Relaxed structures from a DFT study of atomic H adsorbed on Rh(111) precovered with 6.0 I per nm²

They can include metastable forms and reference structures, such as a clean host or a free molecule. Learned potentials proposed many of the starting structures, and made any amorphous part.

A slab (I6Rh64), relaxed in rev-vdW-DF2 with the first 32 atoms held:
70
Lattice="10.7803 0 0 -5.3901 9.336 0 0 0 22.5" pbc="T T F"
Rh 0 1.556 6
Rh 2.695 1.556 6
Rh 5.39 1.556 6
Rh 8.085 1.556 6
Rh -1.347 3.89 6
Rh 1.347 3.89 6
Rh 4.043 3.89 6
Rh 6.738 3.89 6
Rh -2.695 6.224 6
Rh 0 6.224 6
Rh 2.695 6.224 6
Rh 5.39 6.224 6
Rh -4.043 8.558 6
Rh -1.348 8.558 6
Rh 1.348 8.558 6
Rh 4.043 8.558 6
Rh 1.347 0.778 8.2
Rh 4.043 0.778 8.2
Rh 6.738 0.778 8.2
Rh 9.433 0.778 8.2
Rh 0 3.112 8.2
Rh 2.695 3.112 8.2
Rh 5.39 3.112 8.2
Rh 8.085 3.112 8.2
Rh -1.347 5.446 8.2
Rh 1.347 5.446 8.2
Rh 4.043 5.446 8.2
Rh 6.738 5.446 8.2
Rh -2.695 7.78 8.2
Rh 0 7.78 8.2
Rh 2.695 7.78 8.2
Rh 5.39 7.78 8.2
Rh -0.001 0.006 10.369
Rh 2.696 0.01 10.368
Rh 5.387 0.002 10.375
Rh 8.08 0.004 10.366
Rh -1.349 2.349 10.384
Rh 1.334 2.339 10.379
Rh 4.04 2.345 10.366
Rh 6.751 2.339 10.378
Rh -2.694 4.678 10.4
Rh -0.006 4.668 10.401
Rh 2.689 4.67 10.379
Rh 5.385 4.667 10.359
Rh -1.348 6.997 10.369
Rh 1.345 7 10.359
Rh 4.04 7.005 10.379
Rh 6.733 7.003 10.37
Rh 5.397 1.549 12.51
Rh 4.055 3.89 12.547
Rh 5.379 6.245 12.547
Rh 4.046 8.531 12.524
Rh -4.066 8.575 12.531
Rh -1.331 8.602 12.543
Rh 0.003 1.564 12.555
Rh 2.711 1.56 12.551
Rh 8.043 1.57 12.555
Rh -1.364 3.907 12.635
Rh 1.336 3.885 12.556
Rh 6.741 3.879 12.568
Rh -2.69 6.221 12.55
Rh 0.001 6.218 12.551
Rh 2.702 6.233 12.553
Rh 1.324 8.58 12.558
I 9.335 0.64 14.705
I 5.405 4.734 14.73
I 1.37 7 14.734
I -2.732 7.926 14.712
I 2.037 2.679 14.841
I -1.5 4.24 15.243

A slab (I6Rh64), relaxed in rev-vdW-DF2 with the first 32 atoms held:
70
Lattice="10.7803 0 0 -5.3901 9.336 0 0 0 22.5" pbc="T T F"
Rh 0 1.556 6
Rh 2.695 1.556 6
Rh 5.39 1.556 6
Rh 8.085 1.556 6
Rh -1.347 3.89 6
Rh 1.347 3.89 6
Rh 4.043 3.89 6
Rh 6.738 3.89 6
Rh -2.695 6.224 6
Rh 0 6.224 6
Rh 2.695 6.224 6
Rh 5.39 6.224 6
Rh -4.043 8.558 6
Rh -1.348 8.558 6
Rh 1.348 8.558 6
Rh 4.043 8.558 6
Rh 1.347 0.778 8.2
Rh 4.043 0.778 8.2
Rh 6.738 0.778 8.2
Rh 9.433 0.778 8.2
Rh 0 3.112 8.2
Rh 2.695 3.112 8.2
Rh 5.39 3.112 8.2
Rh 8.085 3.112 8.2
Rh -1.347 5.446 8.2
Rh 1.347 5.446 8.2
Rh 4.043 5.446 8.2
Rh 6.738 5.446 8.2
Rh -2.695 7.78 8.2
Rh 0 7.78 8.2
Rh 2.695 7.78 8.2
Rh 5.39 7.78 8.2
Rh -0.001 0.002 10.371
Rh 2.679 0.001 10.376
Rh 5.385 0.011 10.377
Rh -1.346 2.348 10.375
Rh 1.343 2.337 10.385
Rh 4.037 2.339 10.373
Rh 6.739 2.329 10.369
Rh -0.005 4.668 10.373
Rh 2.7 4.662 10.374
Rh 5.385 4.67 10.374
Rh 8.082 4.668 10.375
Rh -4.044 7.008 10.374
Rh -1.346 7.011 10.37
Rh 1.336 6.997 10.376
Rh 4.032 7.003 10.372
Rh 2.7 9.333 10.376
Rh 5.425 1.537 12.546
Rh 0.01 1.562 12.548
Rh 2.681 1.572 12.539
Rh 1.342 3.879 12.543
Rh 6.756 3.906 12.525
Rh -2.724 6.238 12.527
Rh 5.385 6.201 12.526
Rh 3.998 8.539 12.547
Rh 1.341 8.56 12.518
Rh 8.089 1.532 12.56
Rh -1.355 3.881 12.576
Rh 4.033 3.901 12.577
Rh 2.663 6.231 12.562
Rh -0.008 6.271 12.552
Rh -4.036 8.563 12.577
Rh -1.334 8.581 12.566
I 3.035 0.301 14.82
I 9.497 1.9 14.82
I 5.729 3.035 14.774
I 2.226 4.849 14.834
I -1.46 5.828 14.78
I 5.104 7.515 14.776

A slab (I6Rh64), relaxed in rev-vdW-DF2 with the first 32 atoms held:
70
Lattice="10.7803 0 0 -5.3901 9.336 0 0 0 22.5" pbc="T T F"
Rh 0 1.556 6
Rh 2.695 1.556 6
Rh 5.39 1.556 6
Rh 8.085 1.556 6
Rh -1.347 3.89 6
Rh 1.347 3.89 6
Rh 4.043 3.89 6
Rh 6.738 3.89 6
Rh -2.695 6.224 6
Rh 0 6.224 6
Rh 2.695 6.224 6
Rh 5.39 6.224 6
Rh -4.043 8.558 6
Rh -1.348 8.558 6
Rh 1.348 8.558 6
Rh 4.043 8.558 6
Rh 1.347 0.778 8.2
Rh 4.043 0.778 8.2
Rh 6.738 0.778 8.2
Rh 9.433 0.778 8.2
Rh 0 3.112 8.2
Rh 2.695 3.112 8.2
Rh 5.39 3.112 8.2
Rh 8.085 3.112 8.2
Rh -1.347 5.446 8.2
Rh 1.347 5.446 8.2
Rh 4.043 5.446 8.2
Rh 6.738 5.446 8.2
Rh -2.695 7.78 8.2
Rh 0 7.78 8.2
Rh 2.695 7.78 8.2
Rh 5.39 7.78 8.2
Rh 5.388 0.004 10.37
Rh 1.341 2.337 10.366
Rh 4.038 2.334 10.379
Rh 6.736 2.339 10.36
Rh 9.435 2.319 10.378
Rh -0.003 4.671 10.376
Rh 2.695 4.671 10.36
Rh 5.386 4.672 10.378
Rh 8.075 4.666 10.366
Rh -1.356 6.996 10.369
Rh 1.352 7.005 10.368
Rh 4.039 7.008 10.402
Rh 6.727 7.012 10.379
Rh -2.701 9.334 10.368
Rh 2.688 9.33 10.4
Rh 5.376 9.33 10.385
Rh 2.72 1.566 12.523
Rh 5.366 1.555 12.546
Rh -1.339 3.886 12.51
Rh 6.744 3.879 12.548
Rh -0.03 6.188 12.544
Rh -1.374 8.569 12.532
Rh -0.034 1.585 12.555
Rh 8.095 1.559 12.568
Rh 1.315 3.899 12.559
Rh 4.038 3.879 12.555
Rh -2.69 6.209 12.551
Rh 2.702 6.226 12.55
Rh 5.388 6.237 12.555
Rh -4.048 8.552 12.556
Rh 1.353 8.556 12.55
Rh 4.02 8.563 12.636
I 1.421 0.929 14.703
I 6.683 2.289 14.729
I 2.704 4.649 14.734
I -0.141 7.741 14.712
I 6.785 6.23 14.839
I 3.665 8.526 15.246

A slab (I6Rh64), relaxed in rev-vdW-DF2 with the first 32 atoms held:
70
Lattice="10.7803 0 0 -5.3901 9.336 0 0 0 22.5" pbc="T T F"
Rh 0 1.556 6
Rh 2.695 1.556 6
Rh 5.39 1.556 6
Rh 8.085 1.556 6
Rh -1.347 3.89 6
Rh 1.347 3.89 6
Rh 4.043 3.89 6
Rh 6.738 3.89 6
Rh -2.695 6.224 6
Rh 0 6.224 6
Rh 2.695 6.224 6
Rh 5.39 6.224 6
Rh -4.043 8.558 6
Rh -1.348 8.558 6
Rh 1.348 8.558 6
Rh 4.043 8.558 6
Rh 1.347 0.778 8.2
Rh 4.043 0.778 8.2
Rh 6.738 0.778 8.2
Rh 9.433 0.778 8.2
Rh 0 3.112 8.2
Rh 2.695 3.112 8.2
Rh 5.39 3.112 8.2
Rh 8.085 3.112 8.2
Rh -1.347 5.446 8.2
Rh 1.347 5.446 8.2
Rh 4.043 5.446 8.2
Rh 6.738 5.446 8.2
Rh -2.695 7.78 8.2
Rh 0 7.78 8.2
Rh 2.695 7.78 8.2
Rh 5.39 7.78 8.2
Rh 2.691 0.001 10.379
Rh 5.388 0.005 10.359
Rh 10.774 0.003 10.366
Rh 1.348 2.337 10.359
Rh 4.038 2.338 10.378
Rh 6.727 2.332 10.366
Rh 9.429 2.336 10.375
Rh 0.005 4.671 10.369
Rh 2.692 4.674 10.401
Rh 5.379 4.678 10.379
Rh 8.077 4.662 10.368
Rh -1.351 7.006 10.37
Rh 1.34 6.996 10.4
Rh 4.028 6.996 10.385
Rh 6.732 7 10.369
Rh 2.698 9.322 10.378
Rh 5.396 1.545 12.546
Rh 8.094 1.553 12.511
Rh -1.378 3.854 12.544
Rh -2.722 6.235 12.531
Rh -4.018 8.568 12.524
Rh -1.372 8.558 12.547
Rh 2.691 1.546 12.554
Rh -0.031 1.565 12.557
Rh 1.354 3.892 12.55
Rh 4.041 3.902 12.556
Rh 6.742 3.873 12.551
Rh 0.006 6.222 12.55
Rh 2.672 6.229 12.635
Rh 5.385 6.217 12.555
Rh 1.359 8.561 12.567
Rh 4.009 8.588 12.555
I 1.357 2.313 14.733
I -1.493 5.406 14.712
I 5.459 7.931 14.704
I -0.049 9.29 14.729
I 5.437 3.897 14.841
I 2.318 6.178 15.245

A slab (HI6Rh64), relaxed in rev-vdW-DF2 with the first 32 atoms held:
71
Lattice="10.7803 0 0 -5.3901 9.336 0 0 0 22.5" pbc="T T F"
Rh 0 1.556 6
Rh 2.695 1.556 6
Rh 5.39 1.556 6
Rh 8.085 1.556 6
Rh -1.347 3.89 6
Rh 1.347 3.89 6
Rh 4.043 3.89 6
Rh 6.738 3.89 6
Rh -2.695 6.224 6
Rh 0 6.224 6
Rh 2.695 6.224 6
Rh 5.39 6.224 6
Rh -4.043 8.558 6
Rh -1.348 8.558 6
Rh 1.348 8.558 6
Rh 4.043 8.558 6
Rh 1.347 0.778 8.2
Rh 4.043 0.778 8.2
Rh 6.738 0.778 8.2
Rh 9.433 0.778 8.2
Rh 0 3.112 8.2
Rh 2.695 3.112 8.2
Rh 5.39 3.112 8.2
Rh 8.085 3.112 8.2
Rh -1.347 5.446 8.2
Rh 1.347 5.446 8.2
Rh 4.043 5.446 8.2
Rh 6.738 5.446 8.2
Rh -2.695 7.78 8.2
Rh 0 7.78 8.2
Rh 2.695 7.78 8.2
Rh 5.39 7.78 8.2
Rh -0.004 0.008 10.367
Rh 5.382 0 10.383
Rh 8.082 0 10.362
Rh 1.357 2.332 10.372
Rh 4.055 2.333 10.393
Rh 6.725 2.343 10.375
Rh 9.429 2.336 10.36
Rh -2.691 4.671 10.373
Rh 0 4.668 10.352
Rh 2.684 4.665 10.379
Rh 5.385 4.682 10.377
Rh -1.351 7.015 10.404
Rh 1.346 7.016 10.401
Rh 4.042 6.997 10.368
Rh 6.734 7.001 10.373
Rh -2.707 9.33 10.383
Rh -0.008 1.537 12.526
Rh 8.107 1.572 12.504
Rh -1.361 3.901 12.53
Rh 1.356 3.899 12.546
Rh -0.005 6.212 12.535
Rh 5.379 6.227 12.538
Rh 4.013 8.562 12.515
Rh 2.695 1.557 12.551
Rh 5.396 1.6 12.562
Rh 4.037 3.876 12.565
Rh 6.737 3.892 12.554
Rh -2.683 6.217 12.564
Rh 2.674 6.215 12.575
Rh 1.373 8.539 12.601
Rh -4.062 8.571 12.559
Rh -1.394 8.55 12.631
H -0.024 7.698 13.528
I -0.08 3.054 14.722
I 6.983 0.873 14.753
I 5.211 8.307 14.81
I 3.285 0.501 14.905
I 3.296 4.973 14.857
I 7.33 5.097 14.854

A slab (HI6Rh64), relaxed in rev-vdW-DF2 with the first 32 atoms held:
71
Lattice="10.7803 0 0 -5.3901 9.336 0 0 0 22.5" pbc="T T F"
Rh 0 1.556 6
Rh 2.695 1.556 6
Rh 5.39 1.556 6
Rh 8.085 1.556 6
Rh -1.347 3.89 6
Rh 1.347 3.89 6
Rh 4.043 3.89 6
Rh 6.738 3.89 6
Rh -2.695 6.224 6
Rh 0 6.224 6
Rh 2.695 6.224 6
Rh 5.39 6.224 6
Rh -4.043 8.558 6
Rh -1.348 8.558 6
Rh 1.348 8.558 6
Rh 4.043 8.558 6
Rh 1.347 0.778 8.2
Rh 4.043 0.778 8.2
Rh 6.738 0.778 8.2
Rh 9.433 0.778 8.2
Rh 0 3.112 8.2
Rh 2.695 3.112 8.2
Rh 5.39 3.112 8.2
Rh 8.085 3.112 8.2
Rh -1.347 5.446 8.2
Rh 1.347 5.446 8.2
Rh 4.043 5.446 8.2
Rh 6.738 5.446 8.2
Rh -2.695 7.78 8.2
Rh 0 7.78 8.2
Rh 2.695 7.78 8.2
Rh 5.39 7.78 8.2
Rh 8.074 0.001 10.373
Rh 10.776 0.001 10.357
Rh 1.341 2.334 10.37
Rh 4.043 2.328 10.372
Rh 6.737 2.34 10.374
Rh 9.426 2.329 10.363
Rh -2.698 4.673 10.368
Rh 0 4.673 10.386
Rh 2.692 4.673 10.36
Rh 5.384 4.667 10.372
Rh -4.041 7.011 10.366
Rh -1.356 6.997 10.412
Rh 1.343 7.015 10.357
Rh 4.044 7.004 10.375
Rh -2.695 9.333 10.397
Rh -0.011 9.33 10.393
Rh 2.703 1.536 12.537
Rh -0.027 1.579 12.545
Rh 8.088 1.588 12.547
Rh -1.338 3.867 12.534
Rh 1.319 3.888 12.541
Rh 4.049 3.904 12.539
Rh 2.715 6.221 12.534
Rh 5.351 6.236 12.523
Rh 4.03 8.555 12.533
Rh 5.388 1.562 12.555
Rh 6.726 3.878 12.555
Rh -2.703 6.243 12.594
Rh 0.014 6.223 12.597
Rh 1.34 8.547 12.551
Rh -4.05 8.576 12.57
Rh -1.366 8.573 12.634
H -1.309 5.402 13.512
I 10.623 0.069 14.741
I 2.681 3.126 14.709
I 6.556 5.511 14.742
I 6.778 1.556 14.836
I 1.51 6.906 14.751
I -1.726 8.595 15.243

A slab (HI6Rh64), relaxed in rev-vdW-DF2 with the first 32 atoms held:
71
Lattice="10.7803 0 0 -5.3901 9.336 0 0 0 22.5" pbc="T T F"
Rh 0 1.556 6
Rh 2.695 1.556 6
Rh 5.39 1.556 6
Rh 8.085 1.556 6
Rh -1.347 3.89 6
Rh 1.347 3.89 6
Rh 4.043 3.89 6
Rh 6.738 3.89 6
Rh -2.695 6.224 6
Rh 0 6.224 6
Rh 2.695 6.224 6
Rh 5.39 6.224 6
Rh -4.043 8.558 6
Rh -1.348 8.558 6
Rh 1.348 8.558 6
Rh 4.043 8.558 6
Rh 1.347 0.778 8.2
Rh 4.043 0.778 8.2
Rh 6.738 0.778 8.2
Rh 9.433 0.778 8.2
Rh 0 3.112 8.2
Rh 2.695 3.112 8.2
Rh 5.39 3.112 8.2
Rh 8.085 3.112 8.2
Rh -1.347 5.446 8.2
Rh 1.347 5.446 8.2
Rh 4.043 5.446 8.2
Rh 6.738 5.446 8.2
Rh -2.695 7.78 8.2
Rh 0 7.78 8.2
Rh 2.695 7.78 8.2
Rh 5.39 7.78 8.2
Rh -0.002 0.006 10.402
Rh 2.683 0.011 10.376
Rh 8.09 0.001 10.37
Rh 1.334 2.33 10.381
Rh 4.039 2.334 10.366
Rh 6.736 2.337 10.367
Rh 9.427 2.329 10.399
Rh -2.695 4.673 10.358
Rh 0.008 4.653 10.39
Rh 2.69 4.671 10.373
Rh 5.386 4.67 10.378
Rh -1.365 7.002 10.355
Rh 1.341 7.002 10.381
Rh 4.041 7.006 10.357
Rh 6.731 7.006 10.376
Rh -0.008 9.329 10.366
Rh 2.693 1.548 12.544
Rh 5.368 1.565 12.53
Rh 8.093 1.553 12.547
Rh 4.079 3.893 12.528
Rh 6.715 3.887 12.543
Rh -2.695 6.21 12.545
Rh -0.027 6.242 12.528
Rh 5.385 6.211 12.545
Rh 1.317 8.535 12.541
Rh -1.345 8.55 12.544
Rh -0.023 1.561 12.634
Rh -1.349 3.886 12.569
Rh 1.32 3.89 12.595
Rh 2.685 6.247 12.583
Rh -4.043 8.572 12.558
Rh 4.052 8.562 12.551
H 1.253 5.517 13.519
I 6.61 0.735 14.715
I 2.866 3.158 14.729
I 8.023 4.602 14.734
I 4.112 6.987 14.749
I -2.639 8.505 14.843
I -0.346 1.522 15.247
